Relaxed surfaces of Ag (P-31m)

Miller indices refer to the conventional cell with roughly a = 5.0 Å, c = 21.0 Å. A slab's termination, or an adsorbate's site, needn't be the most stable one. Unless it was free, the lattice is the bulk crystal's, which may come from another functional.

A (0001) slab (Ag50), relaxed in r2SCAN+rVV10:
50
Lattice="4.9761 0 0 0 8.6189 0 0 0 35.1448" pbc="T T F"
Ag 0.001 0 7.201
Ag 1.708 0 9.302
Ag 4.137 1.471 9.317
Ag 1.64 2.876 9.277
Ag 4.126 4.309 9.291
Ag 1.64 5.743 9.277
Ag 4.137 7.148 9.317
Ag 0.815 4.309 11.646
Ag 3.311 0 11.682
Ag 0.831 1.435 11.677
Ag 3.306 2.864 11.653
Ag 3.306 5.755 11.653
Ag 0.831 7.184 11.677
Ag 4.975 0 14.032
Ag 2.487 1.438 14.037
Ag 4.968 2.875 14.015
Ag 2.48 4.309 14
Ag 4.968 5.744 14.015
Ag 2.487 7.181 14.037
Ag 1.66 0 16.398
Ag 4.148 1.437 16.396
Ag 1.652 2.876 16.384
Ag 4.139 4.309 16.383
Ag 1.652 5.743 16.384
Ag 4.148 7.182 16.396
Ag 3.316 2.872 18.749
Ag 0.828 4.309 18.746
Ag 3.316 5.747 18.749
Ag 3.326 0 18.762
Ag 0.836 1.434 18.76
Ag 0.836 7.185 18.76
Ag 0.008 0 21.145
Ag 2.496 1.434 21.129
Ag 0.001 2.871 21.107
Ag 2.489 4.309 21.113
Ag 0.001 5.748 21.107
Ag 2.496 7.184 21.129
Ag 1.673 0 23.499
Ag 4.158 1.445 23.492
Ag 1.657 2.875 23.468
Ag 4.153 4.309 23.463
Ag 1.657 5.744 23.468
Ag 4.158 7.173 23.492
Ag 3.327 2.838 25.827
Ag 0.78 4.309 25.843
Ag 3.327 5.781 25.827
Ag 3.338 0 25.854
Ag 0.848 1.434 25.868
Ag 0.848 7.185 25.868
Ag 2.487 4.309 27.944

A (2-1-15) slab (Ag125), relaxed in r2SCAN+rVV10 with the first 51 atoms held:
125
Lattice="8.6189 0 0 4.3095 24.189 0 0 0 26.489" pbc="T T F"
Ag 4.309 21.63 11.111
Ag 2.874 10.761 11.362
Ag 5.745 10.761 11.362
Ag 8.619 10.761 11.363
Ag 8.619 23.846 11.522
Ag 5.783 23.879 11.468
Ag 11.455 23.879 11.468
Ag 4.309 13.217 11.868
Ag 7.182 13.21 11.864
Ag 10.055 13.21 11.864
Ag 2.871 2.13 11.99
Ag 5.748 2.13 11.99
Ag 8.619 2.131 11.987
Ag 2.871 15.662 12.366
Ag 5.748 15.662 12.366
Ag 8.619 15.66 12.368
Ag 1.436 4.581 12.491
Ag 4.309 4.574 12.487
Ag 7.182 4.581 12.491
Ag 4.309 18.134 12.833
Ag 7.146 18.101 12.888
Ag 10.092 18.101 12.888
Ag 2.874 7.03 12.993
Ag 5.745 7.03 12.993
Ag 8.619 7.03 12.992
Ag 8.619 20.35 13.245
Ag 4.309 9.481 13.497
Ag 7.183 9.482 13.496
Ag 10.055 9.482 13.496
Ag 7.146 22.599 13.601
Ag 10.092 22.599 13.601
Ag 4.309 22.566 13.656
Ag 2.873 11.931 13.998
Ag 5.746 11.931 13.998
Ag 8.619 11.938 14.002
Ag 1.438 0.85 14.123
Ag 7.18 0.85 14.123
Ag 4.309 0.852 14.121
Ag 4.309 14.38 14.502
Ag 7.18 14.382 14.499
Ag 10.057 14.382 14.499
Ag 2.873 3.301 14.625
Ag 5.746 3.301 14.625
Ag 8.619 3.294 14.621
Ag 5.783 16.822 15.021
Ag 11.455 16.822 15.021
Ag 8.619 16.854 14.967
Ag 1.436 5.75 15.127
Ag 4.309 5.751 15.126
Ag 7.183 5.75 15.127
Ag 4.309 19.071 15.378
Ag 1.439 2.345 7.364
Ag 7.184 2.348 7.361
Ag 4.31 2.353 7.356
Ag 2.872 4.78 7.729
Ag 5.747 4.781 7.728
Ag 8.622 4.778 7.731
Ag 1.437 7.196 8.22
Ag 4.31 7.194 8.219
Ag 7.185 7.194 8.219
Ag 2.873 9.615 8.711
Ag 5.747 9.617 8.712
Ag 8.619 9.618 8.712
Ag 4.307 12.034 9.216
Ag 7.182 12.039 9.216
Ag 10.054 12.035 9.215
Ag 2.888 0.931 9.37
Ag 8.618 0.931 9.371
Ag 5.738 0.953 9.376
Ag 2.871 14.45 9.71
Ag 5.736 14.453 9.71
Ag 8.619 14.454 9.712
Ag 1.438 3.43 9.891
Ag 4.309 3.441 9.889
Ag 7.184 3.44 9.89
Ag 7.17 16.845 10.182
Ag 4.29 16.866 10.208
Ag 10.06 16.861 10.202
Ag 2.872 5.886 10.361
Ag 5.747 5.887 10.362
Ag 8.622 5.888 10.361
Ag 5.71 19.232 10.673
Ag 8.617 19.191 10.688
Ag 11.459 19.306 10.753
Ag 4.31 8.326 10.862
Ag 7.182 8.328 10.862
Ag 10.056 8.33 10.862
Ag 7.175 21.505 11.053
Ag 10.062 19.196 15.436
Ag 2.872 8.182 15.627
Ag 5.746 8.184 15.627
Ag 8.618 8.186 15.627
Ag 5.779 21.394 15.736
Ag 8.62 21.509 15.801
Ag 11.528 21.469 15.816
Ag 4.306 10.624 16.128
Ag 7.181 10.624 16.127
Ag 10.057 10.626 16.128
Ag 4.329 23.835 16.282
Ag 7.178 23.84 16.288
Ag 10.068 23.856 16.307
Ag 2.872 13.081 16.598
Ag 5.744 13.071 16.599
Ag 8.619 13.07 16.6
Ag 1.438 2.061 16.779
Ag 4.31 2.057 16.777
Ag 7.192 2.059 16.779
Ag 4.31 15.58 17.118
Ag 7.191 15.559 17.113
Ag 10.041 15.58 17.119
Ag 2.874 4.476 17.274
Ag 5.746 4.473 17.273
Ag 8.621 4.478 17.274
Ag 1.437 6.896 17.778
Ag 4.31 6.893 17.777
Ag 7.181 6.894 17.777
Ag 2.873 9.316 18.269
Ag 5.744 9.318 18.271
Ag 8.618 9.318 18.27
Ag 4.307 11.734 18.758
Ag 7.182 11.731 18.761
Ag 10.056 11.731 18.76
Ag 2.871 14.167 19.125
Ag 5.744 14.163 19.128
Ag 8.619 14.159 19.133

A (20-21) slab (Ag125), relaxed in r2SCAN+rVV10:
125
Lattice="4.9761 0 0 2.4881 41.7128 0 0 0 24.91" pbc="T T F"
Ag 3.428 4.081 7.123
Ag 5.109 6.371 7.238
Ag 1.819 8.708 7.412
Ag 3.161 31.951 7.521
Ag 3.547 11.017 7.574
Ag 5.255 13.339 7.729
Ag 4.844 34.242 7.655
Ag 6.517 36.591 7.841
Ag 1.99 15.672 7.893
Ag 3.71 17.946 8.106
Ag 3.24 38.878 8.092
Ag 4.158 1.647 8.378
Ag 0.932 3.905 8.394
Ag 3.835 22.547 8.39
Ag 5.528 24.808 8.474
Ag 2.601 6.288 8.587
Ag 2.206 27.161 8.598
Ag 4.313 8.601 8.75
Ag 3.891 29.486 8.706
Ag 5.64 31.773 8.802
Ag 1.055 10.931 8.93
Ag 2.33 34.154 8.994
Ag 2.769 13.252 9.076
Ag 4.496 15.564 9.243
Ag 4.041 36.465 9.179
Ag 1.237 17.929 9.425
Ag 5.74 38.812 9.375
Ag 4.531 20.151 9.636
Ag 1.675 1.524 9.688
Ag 1.346 22.368 9.694
Ag 3.008 24.755 9.816
Ag 3.386 3.858 9.914
Ag 4.696 27.08 9.933
Ag 5.099 6.182 10.086
Ag 6.387 29.398 10.104
Ag 1.826 8.503 10.258
Ag 3.122 31.711 10.314
Ag 3.541 10.824 10.419
Ag 4.825 34.045 10.497
Ag 5.257 13.148 10.578
Ag 2.003 15.458 10.726
Ag 6.531 36.353 10.679
Ag 3.247 38.694 10.84
Ag 3.726 17.811 10.909
Ag 4.971 40.928 10.954
Ag 4.205 1.431 11.152
Ag 2.035 20.051 11.168
Ag 3.787 22.3 11.203
Ag 0.916 3.773 11.34
Ag 5.485 24.672 11.297
Ag 2.214 26.982 11.438
Ag 2.619 6.085 11.508
Ag 3.922 29.297 11.591
Ag 4.32 8.412 11.695
Ag 5.622 31.627 11.746
Ag 1.052 10.725 11.868
Ag 2.345 33.932 11.922
Ag 2.763 13.041 12.022
Ag 4.041 36.258 12.113
Ag 4.466 15.36 12.174
Ag 1.216 17.648 12.305
Ag 5.744 38.561 12.292
Ag 2.488 40.822 12.455
Ag 1.72 1.371 12.618
Ag 6.249 22.284 12.605
Ag 2.998 24.572 12.736
Ag 3.423 3.674 12.797
Ag 4.701 26.891 12.888
Ag 5.119 6 12.988
Ag 6.412 29.207 13.042
Ag 1.842 8.305 13.164
Ag 3.144 31.52 13.215
Ag 3.542 10.635 13.319
Ag 4.845 33.847 13.402
Ag 5.25 12.95 13.472
Ag 1.979 15.26 13.613
Ag 6.548 36.159 13.57
Ag 3.677 17.631 13.707
Ag 5.429 19.881 13.742
Ag 3.26 38.501 13.758
Ag 3.738 22.121 14.001
Ag 4.981 40.716 13.956
Ag 4.217 1.238 14.07
Ag 0.933 3.579 14.231
Ag 5.461 24.474 14.184
Ag 2.207 26.784 14.332
Ag 2.639 5.887 14.413
Ag 3.923 29.108 14.491
Ag 4.342 8.221 14.596
Ag 5.638 31.429 14.652
Ag 1.077 10.534 14.806
Ag 2.365 33.75 14.824
Ag 2.768 12.852 14.977
Ag 4.078 36.074 14.996
Ag 4.456 15.177 15.094
Ag 1.142 17.564 15.216
Ag 5.79 38.408 15.222
Ag 2.933 19.781 15.274
Ag 1.724 1.12 15.535
Ag 6.227 22.003 15.485
Ag 3.423 3.467 15.731
Ag 2.968 24.368 15.667
Ag 4.695 26.68 15.834
Ag 5.134 5.778 15.916
Ag 6.409 29.001 15.98
Ag 1.824 8.159 16.108
Ag 3.573 10.446 16.204
Ag 3.151 31.331 16.16
Ag 5.258 12.771 16.312
Ag 4.863 33.644 16.323
Ag 1.937 15.124 16.436
Ag 3.629 17.385 16.52
Ag 6.532 36.027 16.516
Ag 3.306 38.284 16.532
Ag 4.224 1.054 16.818
Ag 3.754 21.986 16.803
Ag 5.474 24.259 17.017
Ag 0.947 3.341 17.069
Ag 2.21 26.593 17.181
Ag 2.62 5.69 17.255
Ag 3.917 28.915 17.336
Ag 4.303 7.981 17.389
Ag 5.645 31.224 17.498
Ag 2.355 33.561 17.672
Ag 4.036 35.85 17.787

A (10-13) slab (Ag75), relaxed in r2SCAN+rVV10 with the first 25 atoms held:
75
Lattice="4.9761 0 0 2.4881 24.4436 0 0 0 24.2977" pbc="T T F"
Ag 0.827 1.517 10.857
Ag 4.976 4.28 10.887
Ag 4.147 7.041 10.914
Ag 3.318 9.805 10.945
Ag 4.126 23.178 10.859
Ag 2.488 12.566 10.973
Ag 1.658 15.328 11.004
Ag 5.763 18.092 11.032
Ag 6.614 22.457 12.016
Ag 3.319 0.756 12.078
Ag 2.488 3.513 12.101
Ag 1.659 6.281 12.135
Ag 2.488 19.885 12.149
Ag 5.805 9.046 12.163
Ag 4.976 11.814 12.196
Ag 4.146 14.57 12.22
Ag 3.339 17.313 12.282
Ag 0.83 -0.002 13.294
Ag 4.976 2.76 13.325
Ag 4.189 21.678 13.266
Ag 4.146 5.521 13.353
Ag 3.317 8.285 13.384
Ag 2.488 11.047 13.411
Ag 1.661 13.809 13.44
Ag 5.827 16.592 13.439
Ag 4.085 1.123 7.294
Ag 3.299 3.851 7.277
Ag 2.481 6.584 7.31
Ag 1.646 9.31 7.329
Ag 5.798 12.038 7.355
Ag 4.942 14.734 7.363
Ag 4.098 17.42 7.379
Ag 1.608 0.277 8.381
Ag 0.832 3.056 8.364
Ag 4.982 5.817 8.387
Ag 4.149 8.571 8.421
Ag 3.319 11.308 8.438
Ag 2.476 14.045 8.479
Ag 6.604 16.733 8.465
Ag 5.734 19.385 8.518
Ag 4.894 21.996 8.488
Ag 2.429 21.308 9.575
Ag 6.603 23.97 9.574
Ag 3.292 2.293 9.66
Ag 2.466 5.045 9.677
Ag 1.639 7.801 9.708
Ag 5.788 10.553 9.737
Ag 3.281 18.729 9.718
Ag 4.955 13.294 9.763
Ag 4.127 16.034 9.788
Ag 2.509 2.032 14.535
Ag 5.825 23.736 14.509
Ag 1.676 4.773 14.561
Ag 0.849 7.525 14.59
Ag 4.998 10.281 14.62
Ag 4.172 13.033 14.638
Ag 6.671 21.041 14.579
Ag 3.35 15.8 14.724
Ag 2.547 18.462 14.722
Ag 4.989 1.281 15.818
Ag 5.058 17.774 15.81
Ag 4.218 20.385 15.779
Ag 3.348 23.037 15.832
Ag 4.145 4.018 15.86
Ag 3.315 6.756 15.877
Ag 2.483 9.509 15.911
Ag 1.656 12.27 15.934
Ag 5.856 15.049 15.916
Ag 2.522 0.592 16.934
Ag 1.666 3.289 16.942
Ag 5.854 22.35 16.918
Ag 0.842 6.016 16.969
Ag 4.983 8.742 16.988
Ag 4.166 11.476 17.021
Ag 3.38 14.203 17.003

A (10-14) slab (Ag100), relaxed in r2SCAN+rVV10 with the first 36 atoms held:
100
Lattice="4.9761 0 0 0 26.972 0 0 0 27.735" pbc="T T F"
Ag 4.126 24.03 11.563
Ag 4.147 6.152 11.696
Ag 4.149 15.269 11.802
Ag 3.319 26.739 11.997
Ag 3.318 8.886 12.101
Ag 3.339 18.026 12.178
Ag 2.488 2.495 12.393
Ag 2.488 11.618 12.503
Ag 1.701 23.088 12.696
Ag 1.659 5.233 12.802
Ag 1.658 14.35 12.908
Ag 0.83 25.823 13.099
Ag 0.829 7.968 13.205
Ag 0.787 17.085 13.311
Ag 0 1.583 13.504
Ag 0 10.706 13.613
Ag 4.126 22.147 13.829
Ag 4.146 4.315 13.906
Ag 4.146 13.434 14.01
Ag 3.315 24.904 14.205
Ag 3.317 7.049 14.311
Ag 3.339 16.143 14.444
Ag 2.488 0.665 14.608
Ag 2.488 9.782 14.713
Ag 2.488 18.709 14.661
Ag 1.638 21.276 14.877
Ag 1.659 3.398 15.01
Ag 1.661 12.515 15.116
Ag 0.83 23.985 15.311
Ag 0.83 6.132 15.415
Ag 0.851 15.272 15.492
Ag 0 26.713 15.708
Ag 0 8.864 15.818
Ag 4.189 20.334 16.01
Ag 4.147 2.479 16.116
Ag 4.146 11.596 16.223
Ag 4.08 0.797 7.31
Ag 3.295 3.493 7.664
Ag 3.275 12.481 7.778
Ag 2.477 6.191 8.062
Ag 2.453 15.147 8.082
Ag 1.594 26.815 8.286
Ag 1.662 8.907 8.427
Ag 1.577 17.781 8.378
Ag 0.825 2.577 8.617
Ag 0.742 20.45 8.691
Ag 0.804 11.586 8.756
Ag 0.005 5.29 9.027
Ag 4.946 23.158 8.992
Ag 4.966 14.3 9.098
Ag 4.095 25.818 9.316
Ag 4.168 7.997 9.421
Ag 4.099 16.965 9.446
Ag 3.251 19.608 9.707
Ag 3.279 1.612 9.807
Ag 3.325 10.667 9.855
Ag 2.459 22.285 9.985
Ag 2.463 4.351 10.199
Ag 2.474 13.411 10.302
Ag 1.638 24.95 10.429
Ag 1.646 7.086 10.595
Ag 1.636 16.095 10.654
Ag 0.804 0.693 10.892
Ag 0.82 9.808 10.998
Ag 0.769 18.722 10.959
Ag 4.903 21.364 11.233
Ag 4.971 3.423 11.281
Ag 4.966 12.529 11.396
Ag 2.41 20.502 12.341
Ag 3.329 23.085 16.424
Ag 3.329 5.201 16.523
Ag 3.333 14.309 16.68
Ag 2.498 25.808 16.811
Ag 2.505 7.923 16.922
Ag 2.536 16.955 17.013
Ag 1.674 1.553 17.223
Ag 1.683 19.527 17.228
Ag 1.671 10.661 17.307
Ag 0.852 22.21 17.527
Ag 0.85 4.282 17.611
Ag 0.862 13.451 17.763
Ag 0.024 24.927 17.915
Ag 0.065 16.143 17.996
Ag 4.974 7.031 18.063
Ag 4.2 18.724 18.331
Ag 4.139 0.683 18.355
Ag 4.127 9.711 18.495
Ag 3.341 21.345 18.736
Ag 3.296 3.367 18.807
Ag 3.358 12.443 18.817
Ag 2.5 24.019 19.094
Ag 2.52 6.102 19.16
Ag 1.66 8.791 19.473
Ag 1.688 26.732 19.463
Ag 0.872 20.5 19.727
Ag 0.827 2.433 19.779
Ag 0.873 11.508 19.783
Ag 0.051 5.147 20.114
Ag 0.039 23.155 20.099
Ag 4.19 25.825 20.434

A (2-1-12) slab (Ag125), relaxed in r2SCAN+rVV10 with the first 47 atoms held:
125
Lattice="8.6189 0 0 0 21.3333 0 0 0 26.2245" pbc="T T F"
Ag 0 4.315 10.939
Ag 2.873 4.323 10.941
Ag 5.746 4.323 10.941
Ag 1.438 1.835 11.198
Ag 4.309 1.835 11.195
Ag 7.18 1.835 11.198
Ag 2.836 20.684 11.432
Ag 5.783 20.684 11.432
Ag 0 20.669 11.494
Ag 4.309 18.431 11.766
Ag 0 16.194 12.039
Ag 2.836 16.179 12.101
Ag 5.783 16.179 12.101
Ag 1.438 13.695 12.335
Ag 4.309 13.694 12.338
Ag 7.18 13.695 12.335
Ag 0 11.214 12.594
Ag 2.873 11.206 12.592
Ag 5.746 11.206 12.592
Ag 1.436 8.72 12.848
Ag 4.309 8.719 12.849
Ag 7.183 8.72 12.848
Ag 0 6.23 13.103
Ag 2.874 6.23 13.104
Ag 5.745 6.23 13.104
Ag 1.436 3.743 13.36
Ag 4.309 3.735 13.358
Ag 7.182 3.743 13.36
Ag 0 1.255 13.614
Ag 2.871 1.254 13.617
Ag 5.748 1.254 13.617
Ag 1.473 20.103 13.851
Ag 4.309 20.089 13.913
Ag 7.146 20.103 13.851
Ag 0 17.851 14.186
Ag 1.473 15.599 14.52
Ag 4.309 15.614 14.458
Ag 7.146 15.599 14.52
Ag 0 13.114 14.757
Ag 2.871 13.115 14.754
Ag 5.748 13.115 14.754
Ag 1.436 10.626 15.011
Ag 4.309 10.634 15.013
Ag 7.182 10.626 15.011
Ag 0 8.139 15.268
Ag 2.874 8.139 15.267
Ag 5.745 8.139 15.267
Ag 0 17.116 7.341
Ag 2.861 17.194 7.367
Ag 5.757 17.194 7.367
Ag 1.445 14.737 7.488
Ag 7.173 14.737 7.488
Ag 4.309 14.768 7.507
Ag 0 12.314 7.749
Ag 2.879 12.308 7.747
Ag 5.74 12.308 7.747
Ag 1.434 9.857 8.005
Ag 4.309 9.851 8.004
Ag 7.185 9.857 8.005
Ag 0 7.39 8.258
Ag 2.873 7.392 8.259
Ag 5.746 7.392 8.259
Ag 1.44 4.928 8.51
Ag 4.309 4.926 8.515
Ag 7.179 4.928 8.51
Ag 0 2.478 8.748
Ag 2.877 2.46 8.759
Ag 5.742 2.46 8.759
Ag 1.454 0.036 9.045
Ag 7.165 0.036 9.045
Ag 4.309 21.312 9.086
Ag 0 19.057 9.285
Ag 4.309 16.716 9.677
Ag 1.472 16.786 9.738
Ag 7.147 16.786 9.738
Ag 2.862 14.247 9.924
Ag 5.757 14.247 9.924
Ag 0 14.274 9.918
Ag 1.432 11.776 10.177
Ag 4.309 11.78 10.179
Ag 7.187 11.776 10.177
Ag 0 9.295 10.432
Ag 2.872 9.297 10.431
Ag 5.747 9.297 10.431
Ag 1.435 6.809 10.685
Ag 4.309 6.816 10.689
Ag 7.184 6.809 10.685
Ag 1.436 5.658 15.523
Ag 4.309 5.662 15.518
Ag 7.183 5.658 15.523
Ag 0 3.193 15.777
Ag 2.884 3.193 15.777
Ag 5.735 3.193 15.777
Ag 4.309 0.676 16.035
Ag 1.471 0.768 16.035
Ag 7.148 0.768 16.035
Ag 2.845 19.491 16.203
Ag 5.774 19.491 16.203
Ag 0 19.781 16.221
Ag 4.309 17.205 16.679
Ag 2.827 14.901 16.923
Ag 5.792 14.901 16.923
Ag 0 17.21 16.891
Ag 0 14.627 17.012
Ag 1.483 12.363 17.224
Ag 7.136 12.363 17.224
Ag 4.309 12.458 17.203
Ag 0 9.967 17.455
Ag 2.889 9.963 17.454
Ag 5.73 9.963 17.454
Ag 1.438 7.528 17.707
Ag 4.309 7.518 17.705
Ag 7.181 7.528 17.707
Ag 0 5.088 17.959
Ag 2.875 5.076 17.957
Ag 5.744 5.076 17.957
Ag 1.433 2.642 18.223
Ag 4.309 2.617 18.202
Ag 7.185 2.642 18.223
Ag 0 0.198 18.473
Ag 2.855 0.191 18.466
Ag 5.764 0.191 18.466
Ag 1.435 19.041 18.531
Ag 7.184 19.041 18.531
Ag 4.309 19.158 18.611

A (0001) slab (Ag25), relaxed in r2SCAN+rVV10 with the first 15 atoms held:
25
Lattice="4.9761 0 0 -2.4881 4.3095 0 0 0 33.0326" pbc="T T F"
Ag 3.315 0 11.673
Ag 0.83 1.438 11.673
Ag -1.658 2.871 11.673
Ag 0 0 14.025
Ag 2.488 1.436 14.033
Ag 0 2.873 14.033
Ag 1.658 0 16.392
Ag -0.829 1.436 16.392
Ag 1.659 2.874 16.392
Ag 3.318 0 18.753
Ag 0.829 1.436 18.753
Ag -1.659 2.874 18.753
Ag 0 0 21.12
Ag 2.488 1.436 21.112
Ag 0 2.873 21.112
Ag 0 0 7.189
Ag 1.695 0 9.306
Ag -0.848 1.468 9.306
Ag 1.64 2.841 9.306
Ag 1.66 0 23.463
Ag -0.83 1.437 23.463
Ag 1.658 2.872 23.463
Ag 3.32 0 25.817
Ag 0.828 1.434 25.817
Ag -1.66 2.875 25.817

A (10-14) slab (Ag100), relaxed in r2SCAN+rVV10 with the first 38 atoms held:
100
Lattice="4.9761 0 0 0 26.972 0 0 0 27.4651" pbc="T T F"
Ag 2.488 4.338 11.322
Ag 2.488 13.46 11.432
Ag 1.638 24.901 11.648
Ag 1.658 7.07 11.724
Ag 1.658 16.188 11.829
Ag 0.827 0.686 12.023
Ag 0.829 9.803 12.129
Ag 0.851 18.898 12.262
Ag 0 3.42 12.427
Ag 0 12.536 12.531
Ag 0 21.464 12.479
Ag 4.126 24.03 12.696
Ag 4.147 6.152 12.829
Ag 4.149 15.269 12.935
Ag 3.319 26.739 13.13
Ag 3.318 8.886 13.234
Ag 3.339 18.026 13.311
Ag 2.488 2.495 13.526
Ag 2.488 11.618 13.636
Ag 1.701 23.088 13.829
Ag 1.659 5.233 13.935
Ag 1.658 14.35 14.041
Ag 0.83 25.823 14.232
Ag 0.829 7.968 14.338
Ag 0.787 17.085 14.444
Ag 0 1.583 14.637
Ag 0 10.706 14.746
Ag 4.146 4.315 15.039
Ag 4.126 22.147 14.962
Ag 4.146 13.434 15.143
Ag 3.315 24.904 15.338
Ag 3.317 7.049 15.444
Ag 3.339 16.143 15.577
Ag 2.488 0.665 15.741
Ag 2.488 9.782 15.846
Ag 2.488 18.709 15.794
Ag 1.638 21.276 16.01
Ag 1.659 3.398 16.143
Ag 1.604 1.699 7.361
Ag 1.61 10.777 7.441
Ag 1.569 19.656 7.464
Ag 0.812 4.406 7.699
Ag 0.824 13.477 7.785
Ag 4.972 7.116 8.07
Ag 0.018 16.157 8.147
Ag 4.095 0.763 8.332
Ag 4.115 9.821 8.393
Ag 4.079 18.78 8.424
Ag 3.317 3.497 8.654
Ag 3.332 12.566 8.75
Ag 3.254 21.428 8.814
Ag 2.503 6.207 9.054
Ag 2.522 15.272 9.143
Ag 2.43 24.023 9.141
Ag 1.619 26.714 9.371
Ag 1.657 8.889 9.481
Ag 1.649 17.929 9.583
Ag 0.796 2.531 9.845
Ag 0.809 11.639 9.94
Ag 0.789 20.624 9.934
Ag 4.931 23.214 10.113
Ag 4.957 5.277 10.225
Ag 4.969 14.373 10.326
Ag 4.124 25.865 10.466
Ag 4.127 8.009 10.623
Ag 4.127 17.089 10.731
Ag 3.295 1.612 10.924
Ag 3.303 10.73 11.026
Ag 3.26 19.806 11.127
Ag 1.682 12.499 16.248
Ag 0.845 23.996 16.444
Ag 0.846 6.115 16.546
Ag 0.849 15.197 16.705
Ag 0.014 26.71 16.831
Ag 0.023 8.832 16.948
Ag 0.005 17.837 17.117
Ag 4.162 2.468 17.249
Ag 4.185 20.452 17.244
Ag 4.181 11.569 17.338
Ag 3.345 5.203 17.631
Ag 3.347 23.127 17.552
Ag 3.368 14.339 17.82
Ag 2.49 25.858 17.974
Ag 2.491 7.944 18.091
Ag 2.505 16.986 18.138
Ag 1.63 1.555 18.422
Ag 1.702 19.643 18.385
Ag 1.653 10.621 18.53
Ag 0.826 4.269 18.826
Ag 0.851 22.267 18.766
Ag 0.894 13.354 18.859
Ag 0.042 24.966 19.095
Ag 0.041 7.005 19.182
Ag 4.135 0.648 19.411
Ag 4.167 9.691 19.501
Ag 3.331 3.348 19.777
Ag 3.388 12.396 19.824
Ag 3.364 21.408 19.763
Ag 2.546 6.057 20.14
Ag 2.55 24.08 20.072

A (11-23) slab (Ag125), relaxed in r2SCAN+rVV10 with the first 50 atoms held:
125
Lattice="8.6189 0 0 -4.3095 22.0468 0 0 0 26.1056" pbc="T T F"
Ag -2.873 16.459 11.029
Ag 0 16.467 11.026
Ag 2.873 16.459 11.029
Ag 0 1.685 11.057
Ag 4.309 8.949 11.087
Ag -1.436 8.957 11.084
Ag 1.436 8.957 11.084
Ag -1.436 11.738 11.847
Ag 1.436 11.738 11.847
Ag 4.309 11.737 11.846
Ag -2.871 19.241 11.79
Ag 0 19.243 11.793
Ag 2.871 19.241 11.79
Ag 0 4.248 11.942
Ag 2.836 4.227 11.882
Ag 5.783 4.227 11.882
Ag 0 22.011 12.512
Ag -1.436 14.521 12.607
Ag 1.436 14.521 12.607
Ag 4.309 14.521 12.609
Ag -2.836 22.032 12.572
Ag 2.836 22.032 12.572
Ag 0 7.016 12.662
Ag 2.871 7.017 12.665
Ag 5.748 7.017 12.665
Ag 4.309 2.527 13.398
Ag 0 9.791 13.428
Ag 2.873 9.799 13.425
Ag 5.746 9.799 13.425
Ag -1.436 17.302 13.37
Ag 1.436 17.302 13.37
Ag 4.309 17.31 13.367
Ag -1.438 20.084 14.131
Ag 1.438 20.084 14.131
Ag 4.309 20.085 14.134
Ag 1.473 5.069 14.223
Ag 7.146 5.069 14.223
Ag 0 12.58 14.187
Ag 2.874 12.58 14.188
Ag 5.745 12.58 14.188
Ag 4.309 5.09 14.283
Ag 0 0.806 14.853
Ag 2.836 0.828 14.913
Ag 5.783 0.828 14.913
Ag -2.874 15.363 14.948
Ag 0 15.364 14.95
Ag 2.874 15.363 14.948
Ag -1.438 7.86 15.006
Ag 1.438 7.86 15.006
Ag 4.309 7.858 15.003
Ag -0.001 5.356 8.049
Ag -1.437 12.867 8.024
Ag 1.437 12.867 8.022
Ag 4.31 12.856 8.025
Ag -2.865 20.614 7.99
Ag 0.002 20.634 8.019
Ag 2.864 20.613 7.988
Ag 2.893 5.311 8.079
Ag 5.73 5.319 8.067
Ag 0.002 1.086 8.318
Ag 2.876 1.129 8.407
Ag 5.742 1.126 8.404
Ag -1.439 15.644 8.712
Ag 1.437 15.645 8.713
Ag 4.31 15.629 8.71
Ag -0.001 8.096 8.777
Ag 2.879 8.075 8.769
Ag 5.741 8.075 8.765
Ag -1.437 18.431 9.339
Ag 1.438 18.433 9.337
Ag 4.311 18.407 9.325
Ag 1.459 3.346 9.445
Ag 7.156 3.348 9.443
Ag 2.872 10.841 9.437
Ag 5.747 10.84 9.442
Ag 0 10.853 9.437
Ag 4.312 3.266 9.583
Ag 1.436 6.15 10.333
Ag 4.314 6.138 10.34
Ag 7.179 6.156 10.327
Ag 0.001 13.678 10.279
Ag 2.871 13.672 10.28
Ag 5.747 13.672 10.282
Ag 4.31 21.114 10.293
Ag -1.443 21.203 10.309
Ag 1.444 21.206 10.309
Ag -2.874 18.095 15.732
Ag 0 18.109 15.728
Ag 2.875 18.103 15.733
Ag -0.023 3.363 15.829
Ag -1.437 10.63 15.771
Ag 1.435 10.645 15.769
Ag 4.303 10.63 15.773
Ag 2.884 3.387 15.915
Ag -1.439 13.417 16.518
Ag 1.436 13.427 16.518
Ag 4.31 13.421 16.518
Ag -2.87 20.845 16.472
Ag 0.001 20.854 16.472
Ag 2.87 20.861 16.469
Ag 5.76 5.909 16.554
Ag -0.022 5.989 16.59
Ag 2.922 6.025 16.641
Ag 1.419 1.501 17.331
Ag 4.338 1.517 17.294
Ag 7.168 1.522 17.285
Ag 5.737 8.686 17.332
Ag -0.037 8.763 17.37
Ag 2.892 8.778 17.393
Ag -1.438 16.199 17.374
Ag 1.434 16.207 17.37
Ag 4.312 16.199 17.375
Ag 5.744 11.442 18.086
Ag -0.001 11.486 18.095
Ag 2.872 11.498 18.1
Ag -1.432 18.907 18.067
Ag 1.439 18.913 18.071
Ag 4.306 18.91 18.06
Ag 1.412 6.901 18.747
Ag 0 14.219 18.801
Ag 2.873 14.227 18.802
Ag 5.745 14.192 18.796
Ag -1.433 21.618 18.777
Ag 1.438 21.624 18.776
Ag 4.304 21.609 18.788
